Relaxed structures: R-3m Pt2Te3(0001) on P-31m Li2ZrF6(10-10)

5 cells of Pt2Te3(0001) on 3 of Li2ZrF6(10-10), with [10-10] along [1-213]; the film is strained by +2.3% and −4.9% in the plane and +2.6% along its normal. The learned potential PET-MAD placed the film on the substrate, for up to three pairs of terminations. DFT then relaxed up to 6 Å on each side of the interface, with the rest of the substrate held and the rest of the film rigid, and the same atoms of each slab alone.

The interface (90 F, 30 Li, 20 Pt, 30 Te and 15 Zr atoms), relaxed in r2SCAN+rVV10:
185
Lattice="4.6105 4.9053 0 -9.2211 4.9053 0 0 0 51.2" pbc="T T F"
F -5.839 3.938 6.729
F -1.228 3.938 6.729
F 3.382 3.938 6.729
F -8 5.87 6.729
F -3.39 5.87 6.729
F 1.221 5.87 6.729
Li -4.612 2.456 6.893
Li -0.001 2.456 6.893
Li -4.612 7.361 6.893
Zr -6.917 4.907 8.121
Zr -2.307 4.907 8.121
Zr 2.304 4.907 8.121
F -1.072 1.601 8.15
F -3.542 3.304 8.153
F 1.069 3.304 8.153
F -5.682 6.506 8.15
F -1.072 6.506 8.15
F -3.542 8.21 8.153
Li -4.611 2.457 9.62
Li -0.001 2.457 9.62
F -5.737 4.094 9.562
F -1.127 4.094 9.562
F 3.484 4.094 9.562
F -8.097 5.714 9.562
F -3.486 5.714 9.562
F 1.124 5.714 9.562
Li -4.611 7.362 9.62
F -1.122 1.637 11.01
F -3.489 3.268 11.009
F 1.121 3.268 11.009
Li -4.612 4.905 11.003
Li -0.001 4.905 11.003
Li 4.609 4.905 11.003
F -5.732 6.542 11.01
F -1.122 6.542 11.01
F -3.489 8.173 11.009
Zr -2.305 2.453 12.435
Zr 2.305 2.453 12.435
F -5.725 4.089 12.435
F -1.115 4.089 12.435
F 3.496 4.089 12.435
F -8.106 5.722 12.435
F -3.496 5.722 12.435
F 1.115 5.722 12.435
Zr -2.305 7.358 12.435
Li 0 0 13.851
F -1.115 1.635 13.852
F -3.496 3.271 13.852
F 1.115 3.271 13.852
Li -4.61 4.905 13.851
Li 0 4.905 13.851
F -5.725 6.54 13.852
F -1.115 6.54 13.852
F -3.496 8.176 13.852
Li -4.611 2.453 15.267
Li 0 2.453 15.267
F -5.725 4.087 15.266
F -1.115 4.087 15.266
F 3.496 4.087 15.266
F -8.106 5.723 15.266
F -3.496 5.723 15.266
F 1.115 5.723 15.266
Li -4.611 7.358 15.267
F -1.115 1.636 16.683
F -3.496 3.269 16.683
F 1.115 3.269 16.683
Zr -6.916 4.905 16.683
Zr -2.305 4.905 16.683
Zr 2.305 4.905 16.683
F -5.725 6.542 16.683
F -1.115 6.542 16.683
F -3.496 8.174 16.683
Li -4.61 2.453 18.099
Li 0 2.453 18.099
F -5.725 4.087 18.1
F -1.115 4.087 18.1
F 3.496 4.087 18.1
F -8.106 5.723 18.1
F -3.496 5.723 18.1
F 1.115 5.723 18.1
Li -4.611 7.358 18.099
Li 0 0 19.515
F -1.115 1.635 19.514
F -3.496 3.271 19.514
F 1.115 3.271 19.514
Li -4.61 4.905 19.515
Li 0 4.905 19.515
F -5.725 6.54 19.514
F -1.115 6.54 19.514
F -3.496 8.176 19.514
Zr -2.305 2.453 20.931
Zr 2.305 2.453 20.931
F -5.725 4.089 20.931
F -1.115 4.089 20.931
F 3.496 4.089 20.931
F -8.106 5.722 20.931
F -3.496 5.722 20.931
F 1.115 5.722 20.931
Zr -2.305 7.358 20.931
F 1.117 3.266 22.349
F -1.117 6.545 22.348
Li 0 -0.001 22.362
F -1.12 1.639 22.353
F -3.49 3.268 22.353
Li -4.609 4.907 22.363
Li 0 4.905 22.363
F -5.73 6.545 22.352
F -3.491 8.171 22.352
Li -4.611 2.456 23.747
Li 0.001 2.451 23.749
Li -4.609 7.358 23.748
F -5.733 4.096 23.788
F -1.128 4.085 23.784
F 3.483 4.094 23.781
F -8.098 5.719 23.788
F -3.482 5.716 23.784
F 1.131 5.728 23.779
F -1.072 1.609 25.234
F -3.537 3.299 25.235
F 1.08 3.301 25.187
Zr -6.915 4.908 25.224
Zr -2.303 4.901 25.222
Zr 2.304 4.91 25.218
F -5.67 6.501 25.211
F -1.077 6.508 25.18
F -3.549 8.221 25.204
Li 0.025 2.481 26.491
Li -0.025 7.325 26.484
Li -4.608 7.366 26.482
F -5.856 3.921 26.615
F -1.191 3.991 26.623
F 3.387 3.956 26.613
F 1.188 5.819 26.612
F -7.972 5.886 26.624
F -3.377 5.871 26.613
Te -2.257 2.395 29.453
Te 1.438 3.38 29.456
Te -5.026 5.349 29.476
Te -1.312 6.338 29.452
Te -4.08 9.237 29.473
Pt -0.08 1.685 30.863
Pt -6.532 3.649 30.886
Pt -2.842 4.635 30.857
Pt 0.842 5.613 30.869
Pt -5.616 7.572 30.886
Te -4.359 2.949 32.262
Te -0.681 3.925 32.253
Te 3.004 4.913 32.27
Te -7.147 5.886 32.274
Te -3.45 6.865 32.268
Te -2.171 2.2 34.956
Te 1.518 3.181 34.956
Te -4.937 5.143 34.956
Te -1.249 6.124 34.956
Te -4.015 9.067 34.956
Pt -0.003 1.484 36.194
Pt -6.458 3.446 36.194
Pt -2.77 4.427 36.194
Pt 0.919 5.408 36.194
Pt -5.536 7.371 36.194
Pt -4.296 2.756 37.686
Pt -0.607 3.737 37.686
Pt 3.081 4.718 37.686
Pt -7.062 5.7 37.686
Pt -3.374 6.681 37.686
Te -2.13 2.04 38.923
Te 1.559 3.021 38.923
Te -4.896 4.983 38.923
Te -1.207 5.964 38.923
Te -3.974 8.907 38.923
Te 0.043 1.287 41.66
Te -2.724 4.23 41.66
Te 0.965 5.211 41.66
Te -5.49 7.173 41.66
Te -1.802 8.154 41.66
Pt -4.246 2.536 43.067
Pt -0.558 3.517 43.067
Pt 3.131 4.498 43.067
Pt -7.012 5.479 43.067
Pt -3.324 6.46 43.067
Te -2.078 1.82 44.499
Te 1.61 2.801 44.499
Te -4.845 4.763 44.499
Te -1.156 5.744 44.499
Te -3.923 8.687 44.499

The strained slab of R-3m Pt2Te3(0001) alone (20 Pt and 30 Te atoms), relaxed in r2SCAN+rVV10:
50
Lattice="4.6105 4.9053 0 -9.2211 4.9053 0 0 0 28.8" pbc="T T F"
Te -2.248 2.4 6.894
Te 1.441 3.381 6.893
Te -5.014 5.343 6.893
Te -1.326 6.324 6.893
Te -4.092 9.267 6.893
Pt -0.081 1.691 8.305
Pt -6.535 3.653 8.305
Pt -2.847 4.634 8.305
Pt 0.841 5.615 8.305
Pt -5.614 7.577 8.305
Te -4.372 2.949 9.698
Te -0.684 3.93 9.698
Te 3.005 4.912 9.697
Te -7.139 5.892 9.698
Te -3.45 6.874 9.698
Te -2.19 2.205 12.415
Te 1.499 3.186 12.415
Te -4.956 5.148 12.415
Te -1.267 6.129 12.415
Te -4.034 9.072 12.415
Pt -0.022 1.489 13.654
Pt -6.477 3.451 13.654
Pt -2.788 4.432 13.654
Pt 0.9 5.413 13.654
Pt -5.555 7.375 13.654
Pt -4.315 2.761 15.146
Pt -0.626 3.743 15.146
Pt 3.062 4.723 15.146
Pt -7.081 5.705 15.146
Pt -3.393 6.686 15.146
Te -2.148 2.045 16.383
Te 1.54 3.026 16.383
Te -4.915 4.988 16.383
Te -1.226 5.969 16.383
Te -3.992 8.912 16.383
Te 0.024 1.292 19.12
Te -2.742 4.235 19.12
Te 0.946 5.216 19.12
Te -5.509 7.178 19.12
Te -1.82 8.159 19.12
Pt -4.265 2.541 20.527
Pt -0.576 3.522 20.527
Pt 3.112 4.503 20.527
Pt -7.031 5.484 20.527
Pt -3.343 6.465 20.527
Te -2.097 1.825 21.958
Te 1.591 2.806 21.958
Te -4.863 4.768 21.958
Te -1.175 5.749 21.958
Te -3.941 8.692 21.958
